Relaxed structures from a DFT study of these cases:
- a 2-atom Pd cluster on TiN(111), with a full layer of NH in the places of the next N
- a single Pd adatom on TiN(111), with a full layer of NH in the places of the next N
- a 3-atom Pd cluster on TiN(111), with a full layer of NH in the places of the next N
- a 4-atom Pd cluster on TiN(111), with a full layer of NH in the places of the next N
- a 5-atom Pd cluster on TiN(111), with a full layer of NH in the places of the next N
- a 6-atom Pd cluster on TiN(111), with a full layer of NH in the places of the next N

They can include metastable forms and reference structures, such as a clean host or a free molecule. Learned potentials proposed many of the starting structures, and made any amorphous part.

A slab (H12N48O12Pd3Ti48, net moment 1 μB), relaxed in PBEsol with the first 48 atoms held:
123
Lattice="10.3475 0 0 -5.1737 8.9612 0 0 0 28.9" pbc="T T F"
O 1.725 0 2
O 6.898 0 2
O -0.862 1.494 2
O 4.311 1.494 2
O 1.725 2.987 2
O 6.898 2.987 2
O -0.862 4.481 2
O 4.311 4.481 2
O -3.449 5.974 2
O 1.725 5.974 2
O -0.862 7.468 2
O 4.311 7.468 2
Ti 3.449 0 2.95
Ti 8.623 0 2.95
Ti 0.862 1.494 2.95
Ti 6.036 1.494 2.95
Ti -1.725 2.987 2.95
Ti 3.449 2.987 2.95
Ti 0.862 4.481 2.95
Ti 6.036 4.481 2.95
Ti -1.725 5.974 2.95
Ti 3.449 5.974 2.95
Ti -4.312 7.468 2.95
Ti 0.862 7.468 2.95
N 0 0 4.17
N 5.174 0 4.17
N 2.587 1.494 4.17
N 7.761 1.494 4.17
N 0 2.987 4.17
N 5.174 2.987 4.17
N -2.587 4.481 4.17
N 2.587 4.481 4.17
N 0 5.974 4.17
N 5.174 5.974 4.17
N -2.587 7.468 4.17
N 2.587 7.468 4.17
Ti 1.725 0 5.389
Ti 6.898 0 5.389
Ti -0.862 1.494 5.389
Ti 4.311 1.494 5.389
Ti 1.725 2.987 5.389
Ti 6.898 2.987 5.389
Ti -0.862 4.481 5.389
Ti 4.311 4.481 5.389
Ti -3.449 5.974 5.389
Ti 1.725 5.974 5.389
Ti -0.862 7.468 5.389
Ti 4.311 7.468 5.389
N 3.449 0 6.589
N 8.621 0 6.592
N 0.861 1.493 6.59
N 6.036 1.495 6.59
N -1.725 2.987 6.593
N 3.45 2.988 6.59
N 0.863 4.479 6.592
N 6.037 4.482 6.592
N -1.724 5.973 6.591
N 3.449 5.974 6.593
N 0.863 7.466 6.591
N 6.034 7.468 6.591
Ti 5.176 0.001 7.785
Ti 10.342 0.001 7.797
Ti 2.585 1.496 7.785
Ti 7.757 1.495 7.799
Ti 0.001 2.983 7.8
Ti 5.177 2.992 7.796
Ti -2.584 4.483 7.8
Ti 2.59 4.479 7.799
Ti 0.002 5.969 7.797
Ti 5.174 5.978 7.8
Ti -2.588 7.465 7.786
Ti 2.584 7.466 7.8
N 1.725 0 8.997
N 6.903 0 9.012
N -0.857 1.494 9.016
N 4.311 1.493 8.996
N 1.722 2.991 9.012
N 6.896 2.983 9.016
N -0.865 4.485 9.016
N 4.309 4.477 9.015
N 1.722 5.979 9.016
N 6.896 5.97 9.013
N -0.863 7.468 8.998
N 4.317 7.468 9.016
Ti 3.45 0.001 10.226
Ti 8.644 0 10.244
Ti 0.882 1.5 10.246
Ti 6.032 1.475 10.244
Ti -1.724 2.987 10.237
Ti 3.435 2.976 10.239
Ti 0.852 4.499 10.244
Ti 6.025 4.462 10.245
Ti -1.74 5.988 10.248
Ti 3.448 5.975 10.239
Ti -4.294 7.461 10.243
Ti 0.858 7.487 10.242
N 0.011 0 11.304
N 5.171 0 11.284
N 2.589 1.492 11.284
N 7.765 1.492 11.3
N -0.001 2.992 11.3
N 5.168 2.978 11.304
N 2.583 4.484 11.3
N 7.757 4.477 11.3
N -0.005 5.984 11.304
N 5.172 5.97 11.3
N -2.586 7.47 11.286
N 2.591 7.469 11.3
H 0.134 0.003 12.324
H 7.731 1.478 12.323
H 5.1 2.86 12.323
H 0.027 2.971 12.324
H 2.588 4.443 12.323
H -2.588 4.507 12.324
H 5.2 5.988 12.323
H -0.065 6.091 12.324
H 2.557 7.486 12.323
H 2.69 1.361 12.362
H -2.508 7.633 12.362
H -0.166 8.958 12.363
Pd 2.853 1.358 14.275
Pd -2.523 7.816 14.272
Pd -0.255 8.892 14.279

A slab (H12N48O12Pd3Ti48, net moment 0.7 μB), relaxed in RPBE with the first 48 atoms held:
123
Lattice="10.3475 0 0 -5.1737 8.9612 0 0 0 28.9" pbc="T T F"
O 1.725 0 2
O 6.898 0 2
O -0.862 1.494 2
O 4.311 1.494 2
O 1.725 2.987 2
O 6.898 2.987 2
O -0.862 4.481 2
O 4.311 4.481 2
O -3.449 5.974 2
O 1.725 5.974 2
O -0.862 7.468 2
O 4.311 7.468 2
Ti 3.449 0 2.95
Ti 8.623 0 2.95
Ti 0.862 1.494 2.95
Ti 6.036 1.494 2.95
Ti -1.725 2.987 2.95
Ti 3.449 2.987 2.95
Ti 0.862 4.481 2.95
Ti 6.036 4.481 2.95
Ti -1.725 5.974 2.95
Ti 3.449 5.974 2.95
Ti -4.312 7.468 2.95
Ti 0.862 7.468 2.95
N 0 0 4.17
N 5.174 0 4.17
N 2.587 1.494 4.17
N 7.761 1.494 4.17
N 0 2.987 4.17
N 5.174 2.987 4.17
N -2.587 4.481 4.17
N 2.587 4.481 4.17
N 0 5.974 4.17
N 5.174 5.974 4.17
N -2.587 7.468 4.17
N 2.587 7.468 4.17
Ti 1.725 0 5.389
Ti 6.898 0 5.389
Ti -0.862 1.494 5.389
Ti 4.311 1.494 5.389
Ti 1.725 2.987 5.389
Ti 6.898 2.987 5.389
Ti -0.862 4.481 5.389
Ti 4.311 4.481 5.389
Ti -3.449 5.974 5.389
Ti 1.725 5.974 5.389
Ti -0.862 7.468 5.389
Ti 4.311 7.468 5.389
N 3.449 0.001 6.636
N 8.622 0.001 6.638
N 0.863 1.496 6.638
N 6.036 1.495 6.641
N -1.726 2.988 6.641
N 3.452 2.989 6.64
N 0.862 4.481 6.636
N 6.036 4.48 6.642
N -1.728 5.973 6.64
N 3.451 5.975 6.641
N 0.861 7.469 6.638
N 6.035 7.467 6.641
Ti -0.003 0.003 7.875
Ti 5.168 0 7.879
Ti 2.59 1.494 7.875
Ti 7.761 1.494 7.883
Ti 0.003 2.992 7.879
Ti 5.177 2.993 7.89
Ti 2.58 4.483 7.872
Ti 7.754 4.481 7.89
Ti -0.002 5.971 7.875
Ti 5.176 5.971 7.886
Ti -2.585 7.476 7.872
Ti 2.586 7.472 7.875
N 1.724 0 9.118
N -0.861 1.493 9.115
N 4.308 1.49 9.114
N 1.728 2.99 9.118
N 6.891 3.001 9.137
N -0.857 4.482 9.114
N 4.326 4.485 9.131
N 1.725 5.974 9.118
N 6.888 5.963 9.131
N -0.866 7.467 9.118
N 4.309 7.472 9.115
N 1.724 8.96 9.115
Ti 3.437 2.993 10.346
Ti -1.724 5.988 10.345
Ti 3.445 0.006 10.39
Ti 8.621 0.004 10.389
Ti 0.859 1.498 10.365
Ti 6.04 1.482 10.352
Ti -1.717 2.979 10.353
Ti 0.86 4.488 10.39
Ti 3.45 5.973 10.37
Ti -4.31 7.467 10.37
Ti 0.86 7.473 10.366
Ti 6.041 4.471 10.479
N 0.001 0.006 11.461
N 5.171 0 11.466
N 2.588 1.5 11.467
N 7.768 1.481 11.451
N 0.002 2.99 11.467
N 5.165 2.953 11.514
N -2.553 4.472 11.514
N 2.584 4.483 11.463
N -0.005 5.976 11.467
N 5.151 6.014 11.47
N -2.588 7.471 11.463
N 2.581 7.47 11.461
H 0.002 0.001 12.481
H 5.19 0.009 12.487
H 2.554 1.506 12.487
H 7.714 1.573 12.468
H 4.828 2.685 12.46
H -0.017 2.977 12.487
H 2.648 4.475 12.482
H -2.151 4.632 12.457
H 0.004 6.009 12.487
H 5.161 5.996 12.499
H -2.616 7.412 12.482
H 2.587 7.465 12.481
Pd 6.304 4.008 13.267
Pd 5.033 3.657 15.466
Pd 7.197 4.942 15.481

A slab (H12N48O12Pd3Ti48, net moment 0.6 μB), relaxed in PBEsol with the first 48 atoms held:
123
Lattice="10.3475 0 0 -5.1737 8.9612 0 0 0 28.9" pbc="T T F"
O 1.725 0 2
O 6.898 0 2
O -0.862 1.494 2
O 4.311 1.494 2
O 1.725 2.987 2
O 6.898 2.987 2
O -0.862 4.481 2
O 4.311 4.481 2
O -3.449 5.974 2
O 1.725 5.974 2
O -0.862 7.468 2
O 4.311 7.468 2
Ti 3.449 0 2.95
Ti 8.623 0 2.95
Ti 0.862 1.494 2.95
Ti 6.036 1.494 2.95
Ti -1.725 2.987 2.95
Ti 3.449 2.987 2.95
Ti 0.862 4.481 2.95
Ti 6.036 4.481 2.95
Ti -1.725 5.974 2.95
Ti 3.449 5.974 2.95
Ti -4.312 7.468 2.95
Ti 0.862 7.468 2.95
N 0 0 4.17
N 5.174 0 4.17
N 2.587 1.494 4.17
N 7.761 1.494 4.17
N 0 2.987 4.17
N 5.174 2.987 4.17
N -2.587 4.481 4.17
N 2.587 4.481 4.17
N 0 5.974 4.17
N 5.174 5.974 4.17
N -2.587 7.468 4.17
N 2.587 7.468 4.17
Ti 1.725 0 5.389
Ti 6.898 0 5.389
Ti -0.862 1.494 5.389
Ti 4.311 1.494 5.389
Ti 1.725 2.987 5.389
Ti 6.898 2.987 5.389
Ti -0.862 4.481 5.389
Ti 4.311 4.481 5.389
Ti -3.449 5.974 5.389
Ti 1.725 5.974 5.389
Ti -0.862 7.468 5.389
Ti 4.311 7.468 5.389
N 8.621 0.004 6.591
N 0.864 1.5 6.591
N 6.036 1.492 6.593
N -1.724 2.988 6.596
N 3.452 2.989 6.591
N 0.862 4.481 6.593
N 6.037 4.479 6.591
N -1.727 5.971 6.593
N 3.449 5.975 6.59
N -4.312 7.47 6.589
N 0.858 7.466 6.592
N -1.725 8.96 6.59
Ti -0.002 0.01 7.786
Ti 2.591 1.496 7.792
Ti 7.76 1.495 7.809
Ti 0.003 2.994 7.811
Ti 5.18 2.992 7.803
Ti 2.584 4.485 7.792
Ti 7.751 4.479 7.806
Ti -0.008 5.969 7.801
Ti 5.175 5.973 7.787
Ti -2.588 7.47 7.793
Ti 2.584 7.472 7.787
Ti -0.006 8.957 7.804
N 1.724 0.003 9.005
N -0.861 1.494 9.014
N 4.307 1.486 9.003
N 1.728 2.992 9.015
N 6.89 3.005 9.032
N -0.85 4.482 9.019
N 4.329 4.484 9.009
N 1.722 5.973 9.009
N 6.889 5.957 9.017
N -0.866 7.464 9.017
N 4.305 7.475 8.987
N 1.725 8.956 9.01
Ti 8.618 0.009 10.247
Ti 0.854 1.485 10.233
Ti 6.034 1.485 10.217
Ti -1.718 2.986 10.227
Ti 3.434 2.984 10.197
Ti -1.715 5.983 10.219
Ti 3.46 5.971 10.223
Ti 0.873 7.475 10.233
Ti 6.031 7.46 10.204
Ti 0.894 4.483 10.295
Ti 6.026 4.496 10.298
Ti -1.732 8.953 10.259
N 0 0.001 11.294
N 2.588 1.491 11.3
N 7.766 1.487 11.289
N 5.158 2.918 11.342
N 0.003 2.987 11.308
N 2.605 4.481 11.307
N 0.001 5.975 11.31
N 5.131 6.056 11.278
N -2.593 7.466 11.295
N 2.587 7.474 11.296
N -0.004 8.957 11.301
N -2.56 4.47 11.367
H 5.184 0.012 12.324
H 2.551 1.522 12.324
H 7.702 1.561 12.309
H 4.677 2.703 12.25
H 0.008 2.963 12.331
H 2.925 4.535 12.33
H -2.192 4.649 12.323
H 0.031 6.023 12.332
H 5.125 6.157 12.347
H -2.734 7.36 12.31
H 2.664 7.387 12.315
H 5.184 8.86 12.315
Pd 6.091 4.17 12.852
Pd 3.976 4.376 14.206
Pd 5.781 6.082 14.464

A slab (H12N48O12Pd4Ti48), relaxed in r2SCAN+rVV10 with the first 48 atoms held:
124
Lattice="10.3475 0 0 -5.1737 8.9612 0 0 0 28.9" pbc="T T F"
O 1.725 0 2
O 6.898 0 2
O -0.862 1.494 2
O 4.311 1.494 2
O 1.725 2.987 2
O 6.898 2.987 2
O -0.862 4.481 2
O 4.311 4.481 2
O -3.449 5.974 2
O 1.725 5.974 2
O -0.862 7.468 2
O 4.311 7.468 2
Ti 3.449 0 2.95
Ti 8.623 0 2.95
Ti 0.862 1.494 2.95
Ti 6.036 1.494 2.95
Ti -1.725 2.987 2.95
Ti 3.449 2.987 2.95
Ti 0.862 4.481 2.95
Ti 6.036 4.481 2.95
Ti -1.725 5.974 2.95
Ti 3.449 5.974 2.95
Ti -4.312 7.468 2.95
Ti 0.862 7.468 2.95
N 0 0 4.17
N 5.174 0 4.17
N 2.587 1.494 4.17
N 7.761 1.494 4.17
N 0 2.987 4.17
N 5.174 2.987 4.17
N -2.587 4.481 4.17
N 2.587 4.481 4.17
N 0 5.974 4.17
N 5.174 5.974 4.17
N -2.587 7.468 4.17
N 2.587 7.468 4.17
Ti 1.725 0 5.389
Ti 6.898 0 5.389
Ti -0.862 1.494 5.389
Ti 4.311 1.494 5.389
Ti 1.725 2.987 5.389
Ti 6.898 2.987 5.389
Ti -0.862 4.481 5.389
Ti 4.311 4.481 5.389
Ti -3.449 5.974 5.389
Ti 1.725 5.974 5.389
Ti -0.862 7.468 5.389
Ti 4.311 7.468 5.389
N 3.451 0 6.612
N 8.625 0.001 6.61
N 0.864 1.492 6.608
N 6.034 1.496 6.611
N -1.724 2.989 6.605
N 3.449 2.988 6.612
N 0.864 4.483 6.606
N 6.034 4.481 6.611
N -1.724 5.977 6.608
N 3.449 5.976 6.612
N -4.31 7.467 6.612
N 0.865 7.473 6.611
Ti 5.177 0.008 7.837
Ti 2.587 1.491 7.834
Ti 7.762 1.498 7.82
Ti 0.004 2.989 7.816
Ti 5.167 2.991 7.837
Ti -2.587 4.484 7.82
Ti 2.588 4.485 7.831
Ti 0.005 5.984 7.821
Ti 5.172 5.974 7.837
Ti -2.584 7.469 7.834
Ti 2.592 7.475 7.835
Ti -5.168 8.958 7.833
N -0.863 1.494 9.032
N 1.729 2.99 9.043
N 6.898 2.988 9.039
N -0.863 4.481 9.025
N -3.45 5.979 9.049
N 1.726 5.975 9.046
N -0.863 7.469 9.049
N 1.724 0.004 9.056
N 4.316 1.496 9.057
N 4.317 4.483 9.058
N 4.312 7.47 9.056
N 1.721 8.958 9.05
Ti 3.446 0.009 10.301
Ti 8.613 0.008 10.296
Ti 0.857 1.515 10.293
Ti 6.055 1.49 10.309
Ti -1.72 2.989 10.281
Ti 3.464 2.996 10.305
Ti 0.857 4.479 10.285
Ti 6.06 4.489 10.306
Ti -1.724 5.971 10.293
Ti 3.454 5.973 10.301
Ti 0.849 7.446 10.31
Ti -4.314 7.489 10.31
N 7.767 1.496 11.334
N -0.004 2.991 11.319
N -2.578 4.48 11.332
N -0.005 5.965 11.333
N -0.007 0.014 11.357
N 2.585 1.501 11.355
N 5.184 2.989 11.358
N 2.584 4.48 11.355
N 5.177 5.978 11.358
N -2.586 7.47 11.356
N 2.584 7.465 11.355
N -0.001 8.959 11.358
H -0.061 0.127 12.371
H 2.529 1.516 12.37
H 7.899 1.613 12.394
H -0.069 3.027 12.383
H 5.247 2.984 12.373
H -2.441 4.383 12.386
H 2.464 4.473 12.367
H -0.076 5.806 12.395
H 5.197 5.96 12.373
H -2.545 7.388 12.369
H 2.572 7.468 12.372
H 0.012 8.95 12.374
Pd 8.43 1.504 14.226
Pd -2.251 4.048 14.338
Pd -0.212 5.607 14.28
Pd 0.116 3.066 14.358

A slab (H12N48O12Pd4Ti48, net moment 1.1 μB), relaxed in r2SCAN+rVV10 with the first 48 atoms held:
124
Lattice="10.3475 0 0 -5.1737 8.9612 0 0 0 28.9" pbc="T T F"
O 1.725 0 2
O 6.898 0 2
O -0.862 1.494 2
O 4.311 1.494 2
O 1.725 2.987 2
O 6.898 2.987 2
O -0.862 4.481 2
O 4.311 4.481 2
O -3.449 5.974 2
O 1.725 5.974 2
O -0.862 7.468 2
O 4.311 7.468 2
Ti 3.449 0 2.95
Ti 8.623 0 2.95
Ti 0.862 1.494 2.95
Ti 6.036 1.494 2.95
Ti -1.725 2.987 2.95
Ti 3.449 2.987 2.95
Ti 0.862 4.481 2.95
Ti 6.036 4.481 2.95
Ti -1.725 5.974 2.95
Ti 3.449 5.974 2.95
Ti -4.312 7.468 2.95
Ti 0.862 7.468 2.95
N 0 0 4.17
N 5.174 0 4.17
N 2.587 1.494 4.17
N 7.761 1.494 4.17
N 0 2.987 4.17
N 5.174 2.987 4.17
N -2.587 4.481 4.17
N 2.587 4.481 4.17
N 0 5.974 4.17
N 5.174 5.974 4.17
N -2.587 7.468 4.17
N 2.587 7.468 4.17
Ti 1.725 0 5.389
Ti 6.898 0 5.389
Ti -0.862 1.494 5.389
Ti 4.311 1.494 5.389
Ti 1.725 2.987 5.389
Ti 6.898 2.987 5.389
Ti -0.862 4.481 5.389
Ti 4.311 4.481 5.389
Ti -3.449 5.974 5.389
Ti 1.725 5.974 5.389
Ti -0.862 7.468 5.389
Ti 4.311 7.468 5.389
N 8.623 0.002 6.607
N 0.863 1.492 6.604
N 6.035 1.493 6.608
N 3.45 2.986 6.603
N 8.62 2.988 6.605
N 0.862 4.48 6.602
N 6.035 4.481 6.607
N -1.726 5.973 6.606
N 3.45 5.977 6.605
N -4.311 7.468 6.608
N 0.864 7.469 6.606
N -1.723 8.958 6.607
Ti 0.001 0.002 7.82
Ti 2.59 1.488 7.811
Ti 7.757 1.497 7.823
Ti -0.002 2.986 7.807
Ti 5.172 2.987 7.819
Ti 2.589 4.482 7.806
Ti 7.753 4.48 7.825
Ti 0 5.973 7.806
Ti 5.172 5.979 7.822
Ti -2.585 7.463 7.824
Ti 2.591 7.474 7.824
Ti 0.003 8.957 7.823
N 1.724 0 9.044
N 4.312 1.494 9.043
N 9.484 1.491 9.043
N 1.724 2.988 9.022
N -0.864 4.482 9.033
N 4.315 4.48 9.042
N 1.724 5.976 9.032
N -0.865 7.473 9.046
N 6.902 2.987 9.053
N -3.447 5.974 9.052
N 4.31 7.464 9.053
N 1.724 8.959 9.052
Ti 3.434 0.026 10.302
Ti 0.861 1.501 10.28
Ti 6.04 1.497 10.289
Ti -1.704 2.983 10.294
Ti 3.443 2.993 10.278
Ti 0.863 4.482 10.267
Ti 6.051 4.475 10.297
Ti -1.71 5.983 10.294
Ti 3.442 5.955 10.291
Ti 0.848 7.461 10.292
Ti 6.031 7.465 10.289
Ti 3.446 8.946 10.297
N 0 0.001 11.347
N 5.171 0.004 11.349
N 2.581 1.504 11.328
N 7.765 1.492 11.349
N 0.007 2.99 11.32
N 5.172 2.988 11.347
N -2.576 4.482 11.35
N 2.582 4.477 11.318
N 0.002 5.972 11.328
N 5.173 5.97 11.348
N -2.589 7.472 11.349
N 2.58 7.458 11.35
H 0.048 0.081 12.36
H 7.789 1.509 12.364
H 2.501 1.654 12.388
H 5.071 2.987 12.36
H 0.121 3.058 12.376
H 2.479 4.419 12.376
H -2.494 4.477 12.364
H 0.096 5.822 12.388
H 5.142 5.956 12.364
H 2.541 7.378 12.364
H -2.576 7.476 12.365
H -0.013 8.956 12.365
Pd 2.439 1.825 14.282
Pd 0.221 5.691 14.282
Pd 0.23 3.128 14.366
Pd 2.429 4.389 14.366

A slab (H12N48O12Pd4Ti48, net moment 1.1 μB), relaxed in r2SCAN+rVV10 with the first 48 atoms held:
124
Lattice="10.3475 0 0 -5.1737 8.9612 0 0 0 28.9" pbc="T T F"
O 1.725 0 2
O 6.898 0 2
O -0.862 1.494 2
O 4.311 1.494 2
O 1.725 2.987 2
O 6.898 2.987 2
O -0.862 4.481 2
O 4.311 4.481 2
O -3.449 5.974 2
O 1.725 5.974 2
O -0.862 7.468 2
O 4.311 7.468 2
Ti 3.449 0 2.95
Ti 8.623 0 2.95
Ti 0.862 1.494 2.95
Ti 6.036 1.494 2.95
Ti -1.725 2.987 2.95
Ti 3.449 2.987 2.95
Ti 0.862 4.481 2.95
Ti 6.036 4.481 2.95
Ti -1.725 5.974 2.95
Ti 3.449 5.974 2.95
Ti -4.312 7.468 2.95
Ti 0.862 7.468 2.95
N 0 0 4.17
N 5.174 0 4.17
N 2.587 1.494 4.17
N 7.761 1.494 4.17
N 0 2.987 4.17
N 5.174 2.987 4.17
N -2.587 4.481 4.17
N 2.587 4.481 4.17
N 0 5.974 4.17
N 5.174 5.974 4.17
N -2.587 7.468 4.17
N 2.587 7.468 4.17
Ti 1.725 0 5.389
Ti 6.898 0 5.389
Ti -0.862 1.494 5.389
Ti 4.311 1.494 5.389
Ti 1.725 2.987 5.389
Ti 6.898 2.987 5.389
Ti -0.862 4.481 5.389
Ti 4.311 4.481 5.389
Ti -3.449 5.974 5.389
Ti 1.725 5.974 5.389
Ti -0.862 7.468 5.389
Ti 4.311 7.468 5.389
N 8.624 0 6.605
N 0.863 1.491 6.604
N 6.034 1.495 6.607
N -1.725 2.988 6.601
N 3.448 2.987 6.607
N 0.863 4.482 6.602
N 6.033 4.48 6.606
N -1.725 5.975 6.604
N 3.449 5.975 6.607
N -4.311 7.465 6.607
N 0.864 7.471 6.607
N -1.723 8.96 6.608
Ti 5.176 0.005 7.825
Ti 2.585 1.488 7.82
Ti 7.76 1.495 7.806
Ti 0.002 2.986 7.803
Ti 5.165 2.988 7.825
Ti 2.586 4.482 7.817
Ti 7.758 4.481 7.808
Ti 0.003 5.981 7.81
Ti 5.17 5.971 7.825
Ti -2.586 7.465 7.822
Ti 2.59 7.473 7.822
Ti -5.169 8.955 7.821
N 9.484 1.493 9.028
N 1.728 2.988 9.038
N 6.896 2.987 9.035
N -0.864 4.48 9.021
N -3.45 5.977 9.046
N 1.725 5.974 9.042
N -0.863 7.468 9.045
N 1.721 8.957 9.047
N 1.724 0.003 9.051
N 4.315 1.494 9.053
N 4.316 4.481 9.054
N 4.311 7.469 9.051
Ti 3.445 0.007 10.29
Ti 8.611 0.004 10.285
Ti 0.855 1.511 10.281
Ti 6.054 1.486 10.3
Ti -1.721 2.985 10.269
Ti 3.463 2.993 10.295
Ti 0.855 4.475 10.274
Ti 6.059 4.486 10.298
Ti -1.726 5.969 10.285
Ti 3.452 5.969 10.29
Ti 0.847 7.442 10.303
Ti -4.317 7.486 10.301
N -0.008 0.012 11.349
N 2.584 1.5 11.347
N 7.767 1.495 11.328
N -0.004 2.99 11.31
N -2.578 4.479 11.325
N 2.583 4.478 11.346
N -0.005 5.963 11.329
N 5.176 5.976 11.349
N -2.587 7.47 11.347
N 2.584 7.463 11.348
N -0.002 8.958 11.35
N 5.184 2.987 11.35
H -0.058 0.132 12.362
H 2.532 1.518 12.362
H 7.905 1.621 12.385
H -0.065 3.029 12.374
H 5.243 2.987 12.365
H -2.431 4.378 12.377
H 2.469 4.476 12.358
H -0.075 5.794 12.389
H 5.195 5.967 12.365
H -2.548 7.399 12.361
H 2.577 7.471 12.364
H 0.011 8.955 12.366
Pd 8.414 1.491 14.219
Pd 0.101 3.055 14.347
Pd -2.229 4.043 14.325
Pd -0.19 5.601 14.272

A slab (H12N48O12Pd4Ti48, net moment 1.8 μB), relaxed in r2SCAN+rVV10 with the first 48 atoms held:
124
Lattice="10.3475 0 0 -5.1737 8.9612 0 0 0 28.9" pbc="T T F"
O 1.725 0 2
O 6.898 0 2
O -0.862 1.494 2
O 4.311 1.494 2
O 1.725 2.987 2
O 6.898 2.987 2
O -0.862 4.481 2
O 4.311 4.481 2
O -3.449 5.974 2
O 1.725 5.974 2
O -0.862 7.468 2
O 4.311 7.468 2
Ti 3.449 0 2.95
Ti 8.623 0 2.95
Ti 0.862 1.494 2.95
Ti 6.036 1.494 2.95
Ti -1.725 2.987 2.95
Ti 3.449 2.987 2.95
Ti 0.862 4.481 2.95
Ti 6.036 4.481 2.95
Ti -1.725 5.974 2.95
Ti 3.449 5.974 2.95
Ti -4.312 7.468 2.95
Ti 0.862 7.468 2.95
N 0 0 4.17
N 5.174 0 4.17
N 2.587 1.494 4.17
N 7.761 1.494 4.17
N 0 2.987 4.17
N 5.174 2.987 4.17
N -2.587 4.481 4.17
N 2.587 4.481 4.17
N 0 5.974 4.17
N 5.174 5.974 4.17
N -2.587 7.468 4.17
N 2.587 7.468 4.17
Ti 1.725 0 5.389
Ti 6.898 0 5.389
Ti -0.862 1.494 5.389
Ti 4.311 1.494 5.389
Ti 1.725 2.987 5.389
Ti 6.898 2.987 5.389
Ti -0.862 4.481 5.389
Ti 4.311 4.481 5.389
Ti -3.449 5.974 5.389
Ti 1.725 5.974 5.389
Ti -0.862 7.468 5.389
Ti 4.311 7.468 5.389
N 3.447 0.001 6.601
N 8.623 0 6.612
N 0.857 1.493 6.609
N 6.039 1.496 6.607
N 3.447 2.99 6.6
N 8.623 2.985 6.611
N 0.861 4.479 6.604
N 6.038 4.483 6.607
N -1.724 5.974 6.606
N 3.449 5.977 6.607
N -4.313 7.47 6.608
N 0.865 7.469 6.604
Ti 10.339 0.002 7.843
Ti 2.593 1.496 7.811
Ti 7.766 1.496 7.837
Ti -0.004 2.994 7.827
Ti 5.164 2.997 7.809
Ti -2.588 4.483 7.824
Ti 2.583 4.478 7.82
Ti 0.005 5.977 7.814
Ti 5.174 5.976 7.827
Ti -2.582 7.472 7.82
Ti 2.584 7.469 7.834
Ti -0.005 8.958 7.807
N 4.308 1.495 9.034
N 1.725 2.986 9.038
N 6.907 2.998 9.043
N 4.312 4.48 9.044
N -3.445 5.972 9.041
N 1.721 5.971 9.041
N -0.859 7.469 9.043
N -3.44 8.96 9.032
N 1.735 8.959 9.044
N 9.469 1.49 9.075
N -0.87 4.473 9.053
N 4.304 7.477 9.063
Ti 0.873 1.496 10.235
Ti 6.007 1.498 10.223
Ti 3.438 0.007 10.285
Ti -1.714 2.98 10.35
Ti 3.439 3.002 10.283
Ti 0.866 4.51 10.258
Ti 6.038 4.471 10.289
Ti -1.721 5.972 10.271
Ti 3.457 5.971 10.261
Ti -4.297 7.449 10.268
Ti 0.845 7.484 10.259
Ti 3.453 8.947 10.366
N 5.17 0.013 11.337
N 2.58 1.498 11.347
N 7.697 1.511 11.342
N 5.163 2.986 11.337
N 0.006 5.985 11.346
N 5.182 5.96 11.336
N -2.581 7.47 11.345
N -5.104 8.931 11.349
N 0.033 2.991 11.39
N -2.592 4.495 11.365
N 2.578 4.484 11.352
N 2.572 7.44 11.413
H 0.412 0.201 12.297
H 7.295 1.319 12.281
H 0.47 3.181 12.306
H 2.204 7.149 12.33
H 5.197 0.01 12.354
H 2.576 1.516 12.363
H 5.206 2.954 12.352
H -2.604 4.519 12.384
H 2.618 4.515 12.366
H -0.041 5.952 12.361
H 5.15 6.018 12.351
H -2.592 7.466 12.36
Pd -1.337 2.318 13.09
Pd 3.705 8.526 13.09
Pd 7.639 1.005 14.849
Pd -0.203 0.886 14.931
